Relaxed point defects in Sb3AsS6 (Pmc21)

Each is one defect in a periodic cell, named by the atoms that it adds and removes. Nearby atoms may have rearranged, and its site needn't be the most stable one. Unless it was free, the lattice is the bulk crystal's, which may come from another functional.

Pb in place of one As atom (As5PbS36Sb18, charge -1), loosely relaxed in r2SCAN+rVV10:
60
Lattice="0 -11.0605 0 -11.2973 0 0 0 0 -11.5285" pbc="T T T"
Sb -3.764 -10.208 -11.506
S -7.511 -4.148 -11.383
S -0.032 -4.146 -11.38
S -3.763 -4.115 -11.344
S -9.398 -8.94 -10.439
S -5.641 -8.876 -10.435
S -1.881 -8.887 -10.444
Sb -9.396 -2.418 -10.238
Sb -5.624 -2.44 -10.208
Sb -1.879 -2.42 -10.219
S -7.533 -0.65 -9.546
S -11.281 -0.643 -9.547
S -3.771 -0.648 -9.491
S -9.406 -6.094 -8.56
S -5.65 -6.074 -8.616
S -1.829 -6.083 -8.608
Sb -7.497 -7.908 -7.884
Sb -3.748 -7.903 -7.904
Sb -0.002 -7.908 -7.888
S -7.585 -3.462 -7.576
S -3.705 -3.52 -7.571
S -11.269 -3.445 -7.613
S -9.397 -9.582 -6.757
S -5.612 -9.589 -6.805
S -1.925 -9.578 -6.798
As -1.842 -4.753 -6.765
As -9.375 -4.671 -6.76
As -5.513 -4.852 -6.726
Sb -7.534 -0.929 -5.883
Sb -0.048 -0.913 -5.883
Sb -3.79 -0.907 -5.784
S -3.798 -6.699 -5.74
S -0.002 -6.872 -5.636
S -7.518 -6.837 -5.65
S -9.454 -2.086 -4.756
S -5.686 -2.187 -4.737
S -1.888 -2.175 -4.728
Sb -5.67 -8.626 -4.487
Sb -1.84 -8.613 -4.483
Sb -9.404 -8.547 -4.508
S -7.518 -10.362 -3.889
S -0.026 -10.346 -3.887
S -3.771 -10.413 -3.813
S -9.425 -4.842 -2.874
S -5.619 -4.914 -2.802
S -1.928 -4.934 -2.801
Sb -11.267 -3.2 -2.135
Sb -7.595 -3.188 -2.135
Sb -3.783 -3.108 -2.053
S -7.235 -7.698 -1.915
S -0.335 -7.72 -1.9
S -3.792 -7.632 -1.891
As -5.601 -6.423 -1.045
As -1.964 -6.431 -1.041
S -9.418 -1.42 -0.989
S -5.643 -1.375 -0.91
S -1.887 -1.337 -0.913
Pb -9.423 -6.383 -0.54
Sb -7.479 -10.178 -0.026
Sb -0.036 -10.186 -0.037

Pb in place of one As atom (As5PbS36Sb18, charge +1), loosely relaxed in r2SCAN+rVV10:
60
Lattice="0 -11.0605 0 -11.2973 0 0 0 0 -11.5285" pbc="T T T"
S -3.784 -4.12 -11.37
S -7.528 -4.178 -11.339
S -0.058 -4.112 -11.239
S -5.717 -8.807 -10.643
S -9.454 -8.984 -10.451
S -1.955 -8.852 -10.438
Sb -5.628 -2.493 -10.219
Sb -9.442 -2.364 -10.143
Sb -1.907 -2.364 -10.096
S -3.806 -0.624 -9.642
S -7.512 -0.62 -9.539
S -0.049 -0.621 -9.523
S -9.39 -6.141 -8.576
S -5.637 -6.11 -8.64
S -1.852 -6.114 -8.602
Sb -7.475 -7.969 -7.922
Sb 0.001 -7.965 -7.857
Sb -3.727 -7.91 -7.908
S -11.268 -3.493 -7.585
S -7.523 -3.482 -7.593
S -3.737 -3.507 -7.578
S -5.615 -9.657 -6.807
S -9.396 -9.634 -6.777
S -1.886 -9.624 -6.787
As -5.615 -4.805 -6.788
As -1.873 -4.795 -6.76
As -9.366 -4.739 -6.778
Sb -7.554 -0.951 -5.757
Sb 0 -0.976 -5.787
Sb -3.769 -0.94 -5.76
S -11.29 -6.859 -5.65
S -7.507 -6.878 -5.725
S -3.765 -6.799 -5.705
S -9.431 -2.218 -4.66
S -5.669 -2.206 -4.687
S -1.88 -2.223 -4.675
Sb -5.632 -8.62 -4.556
Sb -9.406 -8.614 -4.528
Sb -1.847 -8.616 -4.503
S -7.52 -10.363 -3.817
S -3.763 -10.39 -3.826
S -0.001 -10.372 -3.844
S -8.675 -5.609 -2.86
S -5.532 -4.807 -2.824
S -1.898 -4.893 -2.732
S -7.566 -7.189 -2.082
Sb -7.489 -3.205 -2.066
Sb -3.726 -3.09 -2.1
S -3.86 -7.532 -1.897
Sb -0.079 -3.041 -1.909
S -0.358 -7.68 -1.824
As -2.001 -6.406 -0.972
As -5.57 -6.183 -1.018
S -5.726 -1.42 -0.962
S -1.806 -1.448 -0.961
S -9.437 -1.361 -0.887
Pb -9.619 -6.374 -0.241
Sb -7.558 -10.325 -0.057
Sb -3.804 -10.053 -0.09
Sb -0.091 -10.108 -0.07

Pb in place of one As atom (As5PbS36Sb18, charge -3), relaxed in r2SCAN+rVV10:
60
Lattice="0 -11.0605 0 -11.2973 0 0 0 0 -11.5285" pbc="T T T"
Sb -3.774 -10.277 -11.517
S -0.043 -4.203 -11.414
S -7.508 -4.14 -11.376
S -3.749 -4.106 -11.342
S -9.368 -8.961 -10.432
S -5.639 -8.951 -10.438
S -1.888 -8.906 -10.431
Sb -9.406 -2.395 -10.254
Sb -1.87 -2.42 -10.239
Sb -5.629 -2.502 -10.127
S -7.554 -0.674 -9.527
S -3.752 -0.688 -9.476
S -11.276 -0.616 -9.502
S -5.634 -6.047 -8.757
S -9.453 -6.161 -8.493
S -1.795 -6.166 -8.493
Sb 0 -8.031 -7.85
Sb -7.457 -7.82 -7.837
Sb -3.786 -7.837 -7.847
S -3.284 -3.398 -7.682
S -8.035 -3.312 -7.714
S -0.021 -3.496 -7.587
As -5.591 -4.12 -7.434
S -1.929 -9.658 -6.768
S -5.636 -9.637 -6.77
S -9.353 -9.637 -6.71
As -1.762 -4.718 -6.687
As -9.509 -4.636 -6.73
Sb -7.548 -0.892 -5.839
Sb -3.77 -0.915 -5.801
Sb -0.027 -0.867 -5.786
S -11.288 -7.003 -5.591
S -7.492 -6.863 -5.574
S -3.796 -6.848 -5.621
S -5.667 -2.269 -4.857
S -1.874 -2.191 -4.699
S -9.436 -2.132 -4.719
Sb -9.389 -8.57 -4.468
Sb -5.668 -8.62 -4.482
Sb -1.917 -8.612 -4.49
S -3.782 -10.456 -3.81
S -7.515 -10.416 -3.832
S -0.015 -10.377 -3.83
S -9.404 -4.87 -2.852
S -1.924 -4.966 -2.813
S -5.617 -4.903 -2.772
Sb -11.271 -3.264 -2.161
Sb -7.583 -3.142 -2.123
Sb -3.818 -3.018 -2.028
S -7.235 -7.701 -1.881
S -0.301 -7.737 -1.855
S -3.786 -7.642 -1.886
S -5.632 -1.291 -1.058
As -5.592 -6.415 -1.035
As -1.95 -6.432 -1.04
S -9.425 -1.409 -1.044
S -1.875 -1.316 -0.957
Pb -9.412 -6.386 -0.499
Sb -7.464 -10.24 -0.042
Sb -0.031 -10.168 -0.011
